Relaxed surfaces of Li2SnTeO6 (Pnn2)

Miller indices refer to the conventional cell with roughly a = 4.9 Å, b = 5.2 Å, c = 8.5 Å. A slab's termination, or an adsorbate's site, needn't be the most stable one. Unless it was free, the lattice is the bulk crystal's, which may come from another functional.

A (110) slab (12 Li, 36 O, 6 Sn and 6 Te atoms), relaxed in r2SCAN+rVV10 with the first 20 atoms held:
60
Lattice="7.0599 0 0 0 8.471 0 0 0 23.8931" pbc="T T F"
O 3.781 6.845 10.662
O 3.416 1.247 10.844
O 3.499 3.962 10.761
Te 2.118 2.669 11.015
Li 5.648 3.512 11.015
Te 5.648 6.905 11.015
Li 2.118 7.748 11.015
O 0.821 1.247 11.185
O 0.737 3.962 11.268
O 0.456 6.845 11.367
O 5.565 5.483 12.32
O 5.487 8.197 12.41
O 5.407 2.609 12.697
Li 0.471 0.252 12.776
Sn 4.001 1.057 12.776
Li 4.001 4.488 12.776
Sn 0.471 5.292 12.776
O 2.595 2.609 12.854
O 2.515 8.197 13.142
O 2.438 5.483 13.231
O 6.485 3.852 6.771
O 0.04 6.783 7.125
O 4.039 1.374 7.207
Li 5.535 7.93 7.236
O 6.679 1.165 7.331
Li 2.524 2.647 7.518
Te 5.379 2.626 7.519
Te 1.864 7.032 7.476
O 3.941 3.895 7.765
O 3.848 6.91 7.806
Li 6.98 5.072 8.231
O 1.809 5.5 8.584
O 1.785 8.281 8.889
Li 3.839 0.28 9.192
O 1.663 2.566 9.152
Sn 3.751 5.285 9.211
Sn 0.206 1.084 9.276
O 5.789 2.548 9.357
O 5.805 8.198 9.609
O 5.73 5.479 9.66
O 0.16 1.277 14.347
O 0.493 6.826 14.265
O 0.163 4.019 14.351
Te 5.891 2.654 14.532
Te 2.375 6.914 14.581
O 4.57 1.236 14.708
Li 2.285 3.336 14.723
O 4.428 3.915 14.725
Li 5.974 7.909 14.713
O 4.303 6.909 14.896
O 2.433 5.484 15.979
O 2.273 8.238 15.961
Sn 4.455 5.31 16.128
Sn 0.727 1.084 16.333
Li 4.283 0.404 16.366
O 6.191 2.611 16.409
O 1.873 2.62 16.537
Li 0.58 4.311 16.6
O 6.247 8.406 16.696
O 6 5.332 17.198

A (110) slab (20 Li, 60 O, 10 Sn and 10 Te atoms), relaxed in r2SCAN+rVV10 with the first 40 atoms held:
100
Lattice="7.0599 0 0 0 8.471 0 0 0 30.9372" pbc="T T F"
O 5.565 5.483 12.32
O 5.487 8.197 12.41
O 5.407 2.609 12.697
Li 0.471 0.252 12.776
Sn 4.001 1.057 12.776
Li 4.001 4.488 12.776
Sn 0.471 5.292 12.776
O 2.595 2.609 12.854
O 2.515 8.197 13.142
O 2.438 5.483 13.231
O 0.487 6.845 14.184
O 0.205 3.962 14.283
O 0.121 1.247 14.366
Te 5.884 2.669 14.537
Li 2.354 3.512 14.537
Te 2.354 6.905 14.537
Li 5.884 7.748 14.537
O 4.587 1.247 14.707
O 4.503 3.962 14.79
O 4.221 6.845 14.889
O 2.27 5.483 15.843
O 2.193 8.197 15.932
O 2.113 2.609 16.219
Li 4.237 0.252 16.298
Sn 0.707 1.057 16.298
Li 0.707 4.488 16.298
Sn 4.237 5.292 16.298
O 6.36 2.609 16.376
O 6.28 8.197 16.664
O 6.203 5.483 16.753
O 4.252 6.845 17.706
O 3.971 3.962 17.805
O 3.887 1.247 17.888
Te 2.59 2.669 18.059
Li 6.119 3.512 18.059
Te 6.119 6.905 18.059
Li 2.59 7.748 18.059
O 1.292 1.247 18.229
O 1.208 3.962 18.312
O 0.927 6.845 18.412
O 6.452 3.859 6.756
O 0.006 6.814 7.088
O 4.043 1.357 7.208
Li 5.499 7.969 7.196
O 6.681 1.178 7.335
Te 1.834 7.052 7.436
Li 2.509 2.615 7.522
Te 5.37 2.624 7.522
O 3.916 3.876 7.755
O 3.825 6.909 7.759
Li 6.938 5.112 8.165
O 1.776 5.507 8.524
O 1.774 8.296 8.854
Li 3.819 0.266 9.177
O 1.627 2.574 9.155
Sn 3.717 5.297 9.164
Sn 0.189 1.075 9.288
O 5.774 2.545 9.362
O 5.706 5.457 9.645
O 5.783 8.189 9.591
O 3.746 6.839 10.61
O 3.446 4.017 10.729
O 3.411 1.242 10.824
Te 2.102 2.687 11.006
Li 5.781 3.623 10.952
Te 5.633 6.889 10.987
Li 2.139 7.809 11.069
O 0.814 1.226 11.201
O 0.703 3.932 11.307
O 0.458 6.841 11.326
O 6.036 5.473 19.385
O 5.969 8.202 19.458
O 5.88 2.585 19.711
Li 0.933 0.255 19.822
Sn 4.451 1.03 19.823
Li 4.427 4.449 19.828
O 3.056 2.612 19.916
Sn 0.957 5.304 19.86
O 2.967 8.17 20.239
O 2.918 5.484 20.403
O 0.619 1.269 21.403
O 0.64 3.998 21.388
O 0.953 6.821 21.366
Te 6.349 2.65 21.554
O 5.024 1.241 21.748
Te 2.832 6.927 21.709
Li 2.745 3.34 21.778
O 4.899 3.924 21.758
Li 6.444 7.917 21.78
O 4.764 6.938 22.013
O 2.913 5.503 23.109
O 2.724 8.265 23.063
Sn 4.937 5.298 23.189
Li 4.758 0.39 23.415
Sn 1.175 1.115 23.4
O 6.632 2.622 23.441
O 2.319 2.651 23.595
Li 1.064 4.312 23.679
O 6.706 8.428 23.766
O 6.485 5.316 24.253
